Relaxed structures from a DFT study of an extra F atom in amorphous Ti35Al15N50

They can include metastable forms, forms that only their symmetry keeps from distorting, and reference structures, such as a clean host or a free molecule. Many lattices were held, and may come from another functional. Learned potentials proposed many of the starting structures, and made any amorphous part.

A cell of the glass with one added F atom (18 Al, 1 F, 60 N and 42 Ti atoms), relaxed in r2SCAN:
121
Lattice="10.8072 0.0812 0.0306 0.0777 10.971 -0.2084 0.0383 -0.2111 11.323" pbc="T T T"
Ti 5.774 5.038 -0.06
N 9.203 7.608 -0.07
N 4.945 0.437 0.014
Ti 9.874 3.98 -0.001
N 1.041 4.131 0.033
Al 3.474 6.946 -0.048
N 7.933 4.733 0.275
N 0.824 1.021 0.486
Ti 9.344 1.343 0.779
N 5.301 7.073 0.751
N 7.285 1.893 0.917
Ti 5.366 2.314 0.924
F 3.149 2.785 0.865
N 3.194 9.709 1.008
Al 2.456 4.611 1.145
Ti 9.275 9.442 1.166
Al 1.61 10.651 1.403
Ti 4.682 10.665 1.543
N 0.405 9.188 1.572
N 5.566 4.201 1.843
Ti 9.121 6.536 1.752
N 9.718 2.958 1.88
Ti 7.682 3.659 1.931
Ti 6.265 8.323 1.968
N 2.903 6.16 2.231
Ti 1.363 7.531 2.207
N 9.046 0.198 2.367
N 8.244 8.218 2.425
N 4.423 1.506 2.543
Ti 4.826 5.939 2.504
N 1.801 3.742 2.801
Ti 10.551 4.291 2.945
N 10.842 6.398 2.874
N 5.951 10.032 3.032
Al 2.546 2.065 3.093
N 8.448 5.325 3.262
N 1.54 0.502 3.372
Ti 7.956 10.112 3.384
Ti 4.973 3.272 3.514
Ti 9.344 1.728 3.639
N 5.723 7.285 3.709
Al 2.528 5.049 3.897
Ti 0.469 10.106 3.971
Ti 7.719 7.14 4.077
N 1.445 8.22 4.071
Ti 5.105 0.62 4.315
N 4.34 4.931 4.296
N 10.118 3.371 4.588
N 3.546 2.187 4.71
Al 7.004 2.275 4.808
Al 0.366 6.83 4.763
Ti 5.653 8.962 4.823
N 9.632 0.16 4.977
Ti 8.353 4.462 5.008
N 7.733 9.014 5.001
N 4.001 10.113 4.973
Ti 2.564 0.544 5.317
Al 5.282 6.119 5.332
N 1.45 5.363 5.424
Ti 2.614 8.802 5.532
N 7.113 6.064 5.851
N 1.159 10.266 5.902
Al 0.196 4.032 5.975
Ti 8.105 10.86 5.961
N 6.06 1.077 6.096
N 10.064 7.563 6.161
Ti 4.409 2.573 6.412
N 4.034 6.726 6.497
Ti 10.626 1.045 6.726
Ti 7.964 8.002 6.708
N 9.417 4.813 6.826
Ti 4.826 10.81 6.78
N 5.834 8.898 6.938
Al 2.701 5.509 6.951
N 3.115 1.131 7.116
N 0.566 2.747 7.246
Ti 10.54 9.255 7.228
N 8.843 1.535 7.301
N 2.558 8.638 7.444
N 3.515 3.908 7.621
Ti 6.971 1.981 7.706
Ti 7.426 5.349 7.699
N 8.567 9.716 7.702
Al 4.345 8.013 7.776
Ti 10.28 6.335 7.893
Al 2.223 2.523 7.963
Ti 2.255 10.511 7.958
Ti 9.552 3.355 8.398
N 1.521 5.89 8.373
N 8.398 6.902 8.392
Ti 6.657 9.92 8.431
N 0.213 0.096 8.47
N 7.608 3.628 8.594
N 4.308 10.405 8.704
N 10.74 8.174 8.875
Ti 1.904 7.76 9.028
Ti 8.99 0.469 9.058
N 6.935 0.849 9.431
Al 3.886 3.777 9.534
Ti 8.829 8.582 9.465
Ti 4.834 1.176 9.646
N 2.835 2.151 9.648
N 10.099 4.981 9.595
N 6.439 5.875 9.615
N 4.064 7.829 9.734
N 1.855 9.611 9.921
Al 1.116 5.297 10.118
N 6.886 8.978 10.137
N 9.526 2.207 10.19
Ti 8.447 5.894 10.217
Al 0.438 -0.135 10.307
Al 5.833 7.474 10.294
Ti 7.473 2.623 10.358
N 5.438 3.054 10.369
Al 3.678 9.653 10.408
N 9.557 10.245 10.657
N 3.626 4.938 10.935
Ti 0.283 8.25 10.901
Al 1.767 2.217 11.109
N 1.611 6.867 11.139
Ti 6.993 -0.118 11.193

A cell of the glass after its guest was taken out (18 Al, 60 N and 42 Ti atoms), relaxed in r2SCAN:
120
Lattice="10.8072 0.0812 0.0306 0.0777 10.971 -0.2084 0.0383 -0.2111 11.323" pbc="T T T"
Al 3.493 6.936 -0.054
N 9.21 7.608 -0.071
N 4.988 0.417 0.011
Ti 9.837 3.991 0.016
N 1.036 4.14 0.012
Ti 5.821 5.03 -0.028
N 7.926 4.729 0.273
N 0.83 0.997 0.492
N 5.314 7.075 0.745
Ti 9.338 1.339 0.795
N 7.314 1.874 0.914
Ti 5.426 2.308 0.924
N 3.193 9.697 0.996
Al 2.359 4.77 1.137
Ti 9.27 9.447 1.159
Al 1.61 10.637 1.416
N 0.411 9.177 1.539
Ti 4.655 10.683 1.524
N 5.597 4.2 1.849
Ti 9.13 6.552 1.752
N 9.737 2.954 1.883
Ti 7.693 3.654 1.962
Ti 6.264 8.341 1.961
Ti 1.368 7.562 2.237
N 2.905 6.224 2.269
N 9.106 0.187 2.396
N 4.282 1.574 2.419
N 8.242 8.228 2.421
Ti 4.84 5.948 2.497
N 1.898 3.731 2.683
N 10.857 6.399 2.868
Ti 10.491 4.32 2.956
N 5.934 10.068 3.01
Al 2.512 2.05 3.097
N 8.481 5.324 3.273
N 1.51 0.496 3.384
Ti 7.94 10.133 3.368
Ti 4.929 3.287 3.485
Ti 9.373 1.731 3.644
N 5.727 7.297 3.705
Al 2.547 5.043 3.869
Ti 0.451 10.118 4.006
Ti 7.723 7.146 4.075
N 1.421 8.235 4.088
Ti 5.06 0.654 4.292
N 4.35 4.939 4.289
N 10.151 3.357 4.602
N 3.523 2.193 4.705
Al 6.994 2.277 4.757
Al 0.375 6.819 4.768
Ti 5.651 8.99 4.802
N 9.635 0.175 5.011
Ti 8.37 4.458 5.023
N 7.728 9.033 4.988
N 3.991 10.13 4.959
Ti 2.552 0.554 5.341
Al 5.297 6.124 5.325
N 1.471 5.338 5.402
Ti 2.612 8.82 5.534
N 7.127 6.064 5.843
N 1.157 10.266 5.922
Al 0.216 4.024 5.994
Ti 8.101 10.867 5.958
N 6.046 1.093 6.061
N 10.069 7.557 6.161
Ti 4.396 2.574 6.422
N 4.069 6.673 6.529
Ti 10.632 1.051 6.746
Ti 7.958 8.007 6.694
N 9.425 4.809 6.823
Ti 4.822 10.815 6.773
N 5.828 8.902 6.923
Al 2.719 5.479 6.957
N 3.105 1.139 7.149
Ti 10.537 9.255 7.231
N 8.845 1.548 7.304
N 0.583 2.752 7.288
N 2.57 8.605 7.434
Ti 6.967 1.981 7.688
N 3.527 3.889 7.68
Ti 7.408 5.355 7.705
N 8.568 9.719 7.696
Al 4.358 7.993 7.768
Ti 10.263 6.341 7.879
Al 2.235 2.514 8.03
Ti 2.258 10.485 7.952
Ti 9.545 3.351 8.396
N 1.515 5.871 8.351
N 8.39 6.909 8.386
Ti 6.655 9.92 8.416
N 0.218 0.093 8.485
N 7.595 3.625 8.585
N 4.297 10.401 8.711
N 10.741 8.165 8.875
Ti 1.909 7.74 9.008
Ti 8.991 0.474 9.061
N 6.944 0.847 9.419
Ti 8.833 8.583 9.46
Al 3.902 3.772 9.596
N 10.079 4.982 9.594
N 6.433 5.867 9.607
Ti 4.868 1.159 9.659
N 4.065 7.805 9.729
N 2.856 2.164 9.758
N 1.848 9.573 9.924
Al 1.072 5.292 10.076
N 6.888 8.969 10.12
N 9.548 2.211 10.197
Ti 8.44 5.901 10.214
Al 0.428 -0.181 10.313
Ti 7.485 2.617 10.348
Al 5.84 7.467 10.286
N 5.459 3.046 10.391
Al 3.671 9.632 10.396
N 9.537 10.251 10.658
Ti 0.3 8.209 10.903
Al 1.603 2.223 11.043
N 3.645 4.894 11.029
N 1.62 6.812 11.136
Ti 7.03 -0.138 11.184

A cell of the glass after its guest was taken out (18 Al, 60 N and 42 Ti atoms), relaxed in r2SCAN:
120
Lattice="10.8072 0.0812 0.0306 0.0777 10.971 -0.2084 0.0383 -0.2111 11.323" pbc="T T T"
Al 3.493 6.934 -0.057
N 9.214 7.607 -0.072
N 5.003 0.418 0.025
Ti 9.841 3.994 0.019
N 1.04 4.14 -0.002
Ti 5.821 5.028 -0.029
N 7.928 4.73 0.274
N 0.826 0.99 0.489
N 5.315 7.08 0.746
Ti 9.347 1.341 0.797
N 7.322 1.873 0.922
Ti 5.434 2.309 0.932
N 3.191 9.698 0.989
Al 2.359 4.769 1.127
Ti 9.268 9.452 1.158
Al 1.606 10.633 1.416
N 0.415 9.163 1.507
Ti 4.651 10.685 1.528
Ti 9.133 6.552 1.75
N 9.744 2.958 1.885
N 5.601 4.203 1.851
Ti 7.699 3.654 1.965
Ti 6.27 8.345 1.957
Ti 1.37 7.568 2.246
N 2.901 6.23 2.255
N 9.124 0.182 2.405
N 4.284 1.577 2.423
N 8.246 8.23 2.42
Ti 4.841 5.952 2.492
N 1.901 3.731 2.674
N 10.858 6.402 2.867
Ti 10.492 4.322 2.961
N 5.934 10.071 3.007
Al 2.513 2.05 3.098
N 8.486 5.327 3.273
N 1.513 0.493 3.384
Ti 7.941 10.136 3.372
Ti 4.931 3.292 3.486
Ti 9.373 1.737 3.646
N 5.734 7.296 3.7
Al 2.543 5.047 3.857
Ti 0.443 10.132 4.029
Ti 7.729 7.15 4.075
N 1.416 8.242 4.085
Ti 5.062 0.658 4.295
N 4.346 4.949 4.271
N 10.154 3.357 4.604
N 3.52 2.2 4.71
Al 6.992 2.283 4.765
Al 0.374 6.821 4.766
Ti 5.65 8.989 4.797
N 9.628 0.19 5.022
Ti 8.368 4.462 5.025
N 7.728 9.035 4.989
N 3.991 10.132 4.96
Ti 2.546 0.556 5.337
Al 5.306 6.112 5.318
N 1.472 5.337 5.394
Ti 2.608 8.828 5.537
N 7.133 6.066 5.838
N 1.154 10.256 5.94
Al 0.218 4.024 5.996
Ti 8.081 10.879 5.958
N 6.034 1.098 6.076
N 10.07 7.564 6.155
Ti 4.389 2.556 6.43
N 4.094 6.632 6.544
Ti 7.915 8.012 6.702
Ti 10.625 1.055 6.75
N 9.425 4.809 6.822
Ti 4.812 10.801 6.778
N 5.836 8.891 6.928
Al 2.722 5.464 6.952
N 3.1 1.128 7.154
Ti 10.513 9.263 7.225
N 8.838 1.55 7.311
N 0.581 2.753 7.293
N 2.634 8.611 7.429
Ti 6.97 1.987 7.697
N 3.518 3.876 7.687
Ti 7.389 5.358 7.713
N 8.556 9.723 7.698
Al 4.384 7.956 7.765
Ti 10.255 6.353 7.86
Ti 2.244 10.484 7.941
Al 2.232 2.505 8.039
N 1.507 5.877 8.33
Ti 9.545 3.361 8.399
N 8.383 6.911 8.383
Ti 6.643 9.924 8.428
N 0.208 0.095 8.488
N 7.597 3.63 8.592
N 4.306 10.412 8.724
N 10.739 8.169 8.865
Ti 1.918 7.743 8.981
Ti 8.988 0.479 9.069
N 6.945 0.851 9.426
Ti 8.827 8.584 9.458
Al 3.902 3.766 9.599
N 10.078 4.985 9.59
N 6.428 5.867 9.604
Ti 4.871 1.157 9.673
N 4.067 7.801 9.727
N 2.86 2.156 9.767
N 1.843 9.564 9.913
Al 1.071 5.29 10.056
N 6.887 8.969 10.127
Al 0.5 10.779 10.105
N 9.551 2.215 10.202
Ti 8.439 5.898 10.209
Al 5.84 7.467 10.29
Ti 7.49 2.622 10.355
N 5.46 3.046 10.4
Al 3.666 9.625 10.391
N 9.522 10.256 10.66
Ti 0.302 8.188 10.889
Al 1.601 2.217 11.044
N 3.65 4.894 11.028
N 1.622 6.808 11.108
Ti 7.044 -0.134 11.19

A cell of the glass after its guest was taken out (18 Al, 60 N and 42 Ti atoms), relaxed in r2SCAN:
120
Lattice="10.8072 0.0812 0.0306 0.0777 10.971 -0.2084 0.0383 -0.2111 11.323" pbc="T T T"
N 9.194 7.585 -0.101
N 5.028 0.441 0.036
Ti 9.815 4.01 -0.023
N 1.018 4.145 0
Ti 5.786 5.038 0.022
Al 3.467 6.933 -0.025
N 7.903 4.736 0.246
N 0.775 0.97 0.46
Ti 9.344 1.351 0.77
N 5.289 7.113 0.799
N 7.323 1.908 0.897
Ti 5.44 2.328 0.945
N 3.162 9.755 0.959
Al 2.347 4.776 1.131
Ti 9.25 9.458 1.131
N 0.399 9.152 1.446
Al 1.567 10.644 1.406
Ti 4.634 10.713 1.52
Ti 9.133 6.564 1.738
N 9.746 2.969 1.856
N 5.595 4.224 1.88
Ti 7.715 3.692 1.972
Ti 6.28 8.357 1.992
N 2.9 6.254 2.245
Ti 1.343 7.57 2.228
N 9.13 0.191 2.382
N 4.283 1.594 2.433
N 8.258 8.235 2.415
Ti 4.847 5.982 2.523
N 1.931 3.748 2.675
N 0.058 6.308 2.841
Ti 10.502 4.322 2.949
N 5.944 10.095 2.986
Al 2.514 2.06 3.103
N 8.515 5.316 3.289
N 1.489 0.514 3.367
Ti 7.961 10.155 3.375
Ti 4.911 3.322 3.514
Ti 9.399 1.757 3.623
N 5.763 7.305 3.733
Al 2.573 5.079 3.851
Ti 0.417 10.158 4.038
Ti 7.764 7.161 4.088
N 1.394 8.262 4.053
Ti 5.075 0.688 4.289
N 4.363 5.015 4.307
N 10.27 3.321 4.568
N 3.516 2.223 4.723
Al 7.007 2.321 4.752
Al 0.406 6.818 4.785
Ti 5.651 9.014 4.787
N 3.991 10.174 4.932
N 9.595 0.192 5.016
N 7.724 9.042 4.99
Ti 8.435 4.507 5.103
Ti 2.529 0.592 5.333
N 1.609 5.389 5.43
Al 5.396 6.099 5.367
Ti 2.571 8.89 5.473
N 7.228 6.049 5.826
N 1.163 10.252 5.94
Al 0.38 3.998 5.956
Ti 8.051 10.885 5.961
N 6.029 1.119 6.084
N 10.064 7.581 6.129
Ti 4.377 2.527 6.467
Ti 10.612 1.057 6.739
N 9.645 4.813 6.732
Ti 7.95 7.982 6.69
Ti 4.8 10.777 6.767
N 5.838 8.877 6.912
N 4.62 6.2 7.027
Al 2.878 5.401 7.068
N 3.098 1.068 7.172
Ti 10.486 9.241 7.227
N 8.814 1.599 7.294
N 0.613 2.703 7.27
N 2.75 8.405 7.302
Ti 6.952 2.052 7.677
N 8.535 9.722 7.693
N 3.494 3.758 7.757
Ti 6.785 5.484 7.85
Ti 10.221 6.291 7.849
Al 4.478 7.864 7.802
Ti 2.227 10.382 7.867
Al 2.216 2.409 8.091
Ti 9.508 3.417 8.306
N 1.56 5.838 8.34
N 8.3 6.843 8.343
Ti 6.622 9.926 8.422
N 0.187 0.085 8.453
N 7.548 3.787 8.506
N 4.306 10.388 8.721
N 10.719 8.133 8.846
Ti 1.941 7.71 8.915
Ti 8.964 0.51 9.045
N 6.929 0.88 9.395
Ti 8.803 8.584 9.44
N 10.072 5.001 9.545
Ti 4.866 1.143 9.673
Al 3.859 3.723 9.656
N 6.327 5.947 9.685
N 2.844 2.11 9.826
N 4.038 7.811 9.768
N 1.808 9.526 9.854
Al 1.067 5.283 10.045
Ti 8.4 5.89 10.149
N 6.884 8.987 10.128
Al 0.483 10.757 10.064
N 9.517 2.249 10.152
Ti 7.468 2.671 10.336
N 5.444 3.051 10.42
Al 5.794 7.549 10.388
Al 3.611 9.621 10.371
N 9.486 10.266 10.628
Ti 0.294 8.155 10.849
Al 1.56 2.212 11.068
N 3.637 4.894 11.051
N 1.601 6.797 11.104
Ti 7.062 -0.099 11.165

A cell of the glass with one added F atom (18 Al, 1 F, 60 N and 42 Ti atoms), relaxed in r2SCAN:
121
Lattice="10.8903 0.0109 0.2212 0.0112 11.0029 0.2859 0.2182 0.2898 10.8402" pbc="T T T"
N 10.202 4.014 0.341
N 2.955 0.041 0.455
Ti 8.403 3.24 0.52
Ti 1.262 7.6 0.546
Ti 5.234 2.345 0.65
Ti 4.425 9.885 0.64
Ti 7.154 6.962 0.736
N 4.629 4.476 0.792
N 0.201 9.367 0.813
N 7.883 5.153 0.874
N 0.099 6.247 1.005
Ti 10.234 0.157 1.245
Ti 4.373 6.627 1.206
N 1.859 3.811 1.313
N 6.937 8.979 1.275
Ti 7.401 0.544 1.646
Ti 0.159 2.839 1.72
Ti 8.933 8.867 1.662
N 6.878 2.557 1.8
N 9.281 1.76 1.988
N 4.178 8.49 2.04
Ti 9.469 5.347 2.115
Al 2.584 0.717 2.172
N 3.996 1.925 2.201
Ti 6.422 4.574 2.224
Ti 3.545 3.888 2.445
Ti 1.311 5.488 2.462
N 6.014 6.631 2.557
Al 5.911 8.768 2.819
N 9.135 7.356 2.949
N 0.9 1.203 2.956
N 8.764 10.351 2.996
N 1.406 7.458 3.058
Ti 8.366 2.881 3.317
Ti 5.649 2.148 3.364
N 10.686 4.217 3.421
Al 2.884 8.518 3.362
N 6.045 10.875 3.393
Ti 9.874 0.593 3.767
N 5.082 4.037 3.836
N 2.884 10.347 3.835
N 8.082 4.835 3.929
N 2.649 4.981 3.888
Ti 7.47 6.72 3.855
Al 10.634 7.943 4.036
Ti 4.636 5.996 4.075
Al 7.478 10.239 4.447
Al 4.509 11.015 4.442
N 6.839 8.535 4.5
Ti 0.415 2.663 4.637
N 7.162 2.197 4.75
N 10.732 9.654 4.775
Al 1.319 10.759 4.808
Al 9.815 4.998 4.894
N 3.49 7.609 4.945
Ti 1.872 6.313 5.054
Ti 6.557 4.099 5.241
Ti 3.435 3.84 5.414
N 10.62 6.604 5.406
N 6.043 6.122 5.607
N 10.608 0.946 5.782
N 1.985 2.521 5.859
Ti 5.939 1.367 6.04
Ti 8.739 2.118 6.04
N 8.108 10.824 6.102
N 10.219 3.753 6.199
Al 6.61 7.881 6.186
Ti 3.476 9.109 6.303
Al 9.864 10.127 6.338
N 4.735 10.681 6.284
Ti 3.404 1.235 6.646
N 4.843 2.948 6.569
N 2.022 10.517 6.59
N 2.635 5.28 6.749
Ti 4.148 6.54 6.721
N 7.703 3.836 6.987
Ti 1.107 4.04 7.115
Al 9.964 6.981 7.085
Ti 0.941 1.103 7.191
N 8.023 7.13 7.262
N 5.21 8.31 7.304
Ti 6.804 5.556 7.393
N 2.687 7.87 7.638
Al 7.843 0.218 7.663
N 10.085 8.815 7.674
N 5.983 0.858 8.006
Ti 1.148 9.195 7.953
Ti 3.977 3.971 8.141
Ti 9.472 3.979 8.119
Al 5.533 9.996 8.066
N 10.632 5.685 8.348
Ti 6.886 2.612 8.419
N 5.012 5.643 8.371
N 2.769 1.29 8.51
N 10.989 2.758 8.507
Ti 1.839 6.437 8.643
Al 8.387 8.322 8.63
N 7.28 9.716 8.842
N 0.317 10.833 8.855
N 2.273 4.376 9.243
Ti 4.449 7.736 9.225
F 7.429 5.157 9.304
Ti 4.557 1.12 9.403
Ti 9.836 1.338 9.422
N 5.239 3.125 9.516
N 0.716 7.853 9.501
N 8.453 2.777 9.556
N 4.476 9.731 9.633
Al 0.853 3.391 9.927
Ti 1.763 0.374 9.975
Al 5.772 5.177 10.025
Ti 10.4 9.397 10.15
Ti 10.238 6.363 10.356
N 3.071 6.881 10.431
N 8.946 7.919 10.41
N 5.878 7.097 10.46
Al 7.301 10.359 10.577
N 0.661 1.725 10.762
N 6.034 0.657 10.941
Al 2.975 5.025 10.851
N 9.003 10.98 11.048

A cell of the glass after its guest was taken out (18 Al, 60 N and 42 Ti atoms), relaxed in r2SCAN:
120
Lattice="10.8903 0.0109 0.2212 0.0112 11.0029 0.2859 0.2182 0.2898 10.8402" pbc="T T T"
N 10.181 4.002 0.337
N 2.972 0.055 0.442
Ti 8.339 3.266 0.472
Ti 1.259 7.59 0.552
Ti 4.434 9.877 0.649
Ti 5.229 2.336 0.662
Ti 7.161 6.975 0.715
N 4.637 4.478 0.798
N 7.864 5.164 0.79
N 0.22 9.376 0.807
N 0.096 6.232 0.988
Ti 4.403 6.607 1.183
Ti 10.236 0.154 1.25
N 1.864 3.816 1.31
N 6.928 8.993 1.271
Ti 8.928 8.873 1.647
Ti 7.409 0.541 1.654
Ti 0.138 2.835 1.7
N 6.88 2.563 1.808
N 9.275 1.747 1.989
N 4.183 8.476 2.039
Ti 9.457 5.33 2.079
Al 2.586 0.718 2.166
N 4 1.927 2.235
Ti 6.432 4.588 2.235
Ti 3.547 3.893 2.444
Ti 1.298 5.473 2.463
N 6.029 6.638 2.554
Al 5.914 8.758 2.821
N 0.894 1.194 2.945
N 9.146 7.361 2.93
N 1.405 7.46 3.037
N 8.763 10.345 2.999
Ti 8.366 2.885 3.302
Ti 5.657 2.155 3.374
N 10.674 4.212 3.405
Al 2.886 8.516 3.354
N 6.05 10.867 3.401
Ti 9.868 0.588 3.772
N 5.096 4.047 3.839
Ti 7.503 6.734 3.837
N 2.89 10.347 3.825
N 8.079 4.843 3.921
N 2.654 4.986 3.88
Al 10.638 7.948 4.027
Ti 4.646 6.003 4.08
Al 4.513 11.013 4.445
N 6.847 8.519 4.518
Al 7.477 10.231 4.46
Ti 0.412 2.661 4.629
N 7.165 2.219 4.76
N 10.732 9.655 4.775
Al 1.323 10.755 4.799
Al 9.818 5.003 4.88
N 3.491 7.608 4.947
Ti 1.876 6.318 5.049
Ti 6.574 4.127 5.256
Ti 3.442 3.838 5.395
N 10.611 6.611 5.4
N 6.035 6.093 5.672
N 10.61 0.949 5.779
N 1.993 2.517 5.84
Ti 8.744 2.129 6.035
Ti 5.927 1.4 6.054
N 8.116 10.838 6.101
N 10.218 3.761 6.189
Al 6.617 7.849 6.204
Ti 3.486 9.102 6.311
Al 9.865 10.133 6.342
N 4.745 10.68 6.288
Ti 3.403 1.226 6.639
N 4.837 2.98 6.592
N 2.026 10.505 6.579
N 2.633 5.274 6.731
Ti 4.164 6.521 6.731
N 7.699 3.861 7.009
Ti 1.109 4.036 7.099
Al 9.969 6.981 7.09
Ti 0.94 1.101 7.186
N 8.028 7.114 7.316
N 5.22 8.301 7.313
Ti 6.812 5.566 7.521
N 2.695 7.86 7.641
Al 7.827 0.268 7.663
N 10.085 8.815 7.669
Ti 1.153 9.188 7.948
N 5.958 0.89 8.012
Ti 9.468 3.997 8.111
Al 5.539 9.992 8.073
Ti 3.94 3.961 8.165
N 10.655 5.684 8.341
N 4.953 5.632 8.425
N 2.762 1.253 8.496
Ti 6.843 2.735 8.486
N 10.996 2.759 8.494
Ti 1.827 6.43 8.645
Al 8.396 8.351 8.635
N 7.29 9.749 8.833
N 0.315 10.833 8.846
N 2.248 4.391 9.244
Ti 4.463 7.695 9.231
Ti 4.544 1.111 9.388
Ti 9.851 1.35 9.423
N 8.467 2.773 9.522
N 0.719 7.853 9.498
N 5.069 3.052 9.554
N 4.505 9.705 9.654
Al 0.839 3.397 9.919
Ti 1.756 0.363 9.98
Al 5.859 5.078 10.017
Ti 10.413 9.401 10.15
Ti 10.21 6.345 10.339
N 5.923 7.055 10.417
N 8.953 7.944 10.412
N 3.073 6.883 10.454
Al 7.297 10.375 10.574
N 0.659 1.725 10.753
Al 2.999 5.016 10.84
N 6.031 0.668 10.945
N 9.004 10.988 11.046

A cell of the glass after its guest was taken out (18 Al, 60 N and 42 Ti atoms), relaxed in r2SCAN:
120
Lattice="10.8903 0.0109 0.2212 0.0112 11.0029 0.2859 0.2182 0.2898 10.8402" pbc="T T T"
N 10.023 4.044 0.31
N 2.99 0.075 0.456
Ti 1.286 7.565 0.633
Ti 5.229 2.319 0.656
Ti 7.211 6.858 0.677
Ti 4.448 9.886 0.655
N 4.545 4.48 0.819
N 0.211 9.343 0.885
N 0.099 6.211 0.991
Ti 4.393 6.614 1.196
N 6.937 8.884 1.246
N 1.802 3.817 1.342
Ti 10.258 0.126 1.351
Ti 7.455 0.597 1.65
N 6.902 2.61 1.732
Ti 0.075 2.81 1.712
Ti 8.901 8.848 1.709
N 4.164 8.488 2.036
N 9.298 1.666 2.133
Ti 9.412 5.362 2.107
Al 2.583 0.722 2.19
N 4.001 1.927 2.252
Ti 6.378 4.591 2.252
Ti 3.54 3.876 2.459
Ti 1.257 5.431 2.512
N 5.993 6.624 2.565
Al 5.909 8.684 2.788
N 0.899 1.195 2.999
N 9.164 7.351 2.978
N 1.419 7.455 3.032
N 8.752 10.313 3.023
Ti 8.369 2.931 3.248
Ti 5.671 2.173 3.365
N 10.599 4.186 3.399
Al 2.891 8.518 3.374
N 6.076 10.914 3.385
Ti 7.483 6.73 3.837
N 2.901 10.349 3.841
Ti 9.826 0.584 3.852
N 5.091 4.041 3.866
N 8.066 4.863 3.946
N 2.654 4.999 3.895
Al 10.667 7.947 4.042
Ti 4.643 5.997 4.118
Al 7.456 10.209 4.448
Al 4.537 11.017 4.429
N 6.799 8.514 4.506
N 7.201 2.236 4.738
Ti 0.426 2.662 4.663
N 10.759 9.655 4.789
Al 1.334 10.776 4.812
Al 9.809 5.001 4.906
N 3.508 7.608 4.969
Ti 1.903 6.315 5.101
Ti 6.596 4.139 5.255
N 10.66 6.594 5.404
Ti 3.43 3.846 5.453
N 6.06 6.081 5.683
N 10.626 0.957 5.822
N 1.99 2.524 5.885
Ti 5.945 1.397 6.028
Ti 8.769 2.154 6.053
N 8.149 10.838 6.072
N 10.212 3.768 6.222
Al 6.619 7.824 6.2
Ti 3.503 9.106 6.322
N 4.763 10.682 6.277
Al 9.895 10.127 6.352
N 4.837 2.96 6.605
N 2.04 10.517 6.608
Ti 3.407 1.222 6.654
N 2.658 5.273 6.791
Ti 4.202 6.51 6.781
N 7.691 3.845 6.996
Al 9.998 6.984 7.079
Ti 0.954 1.119 7.242
Ti 1.081 4.058 7.162
N 8.072 7.163 7.255
N 5.235 8.302 7.335
Al 7.862 0.246 7.649
Ti 6.965 5.553 7.679
N 2.7 7.872 7.653
N 10.137 8.816 7.669
N 6 0.871 7.99
Ti 1.16 9.198 7.969
Al 5.567 9.997 8.069
Ti 3.972 3.971 8.194
Ti 9.393 4.015 8.199
N 10.7 5.711 8.342
Ti 6.821 2.649 8.441
N 5.069 5.597 8.448
N 2.76 1.296 8.521
N 10.966 2.777 8.544
Al 8.435 8.353 8.626
Ti 1.85 6.444 8.679
N 7.323 9.745 8.845
N 0.362 10.818 8.917
N 2.236 4.389 9.283
Ti 4.453 7.753 9.256
Ti 4.546 1.087 9.397
Ti 9.85 1.347 9.482
N 8.412 2.626 9.544
N 5.162 3.046 9.549
N 7.733 5.134 9.486
N 0.759 7.889 9.55
N 4.495 9.75 9.636
Ti 1.765 0.431 10.014
Al 0.789 3.433 9.965
Al 5.892 5.185 10.133
Ti 10.441 9.394 10.229
Ti 10.239 6.364 10.315
N 8.972 7.93 10.406
N 3.074 6.885 10.461
N 5.849 7.145 10.493
Al 7.331 10.336 10.606
N 0.623 1.747 10.802
Al 2.953 5.024 10.884
N 6.067 0.644 10.959
Ti 8.318 3.96 11.031
N 9.027 10.974 11.114
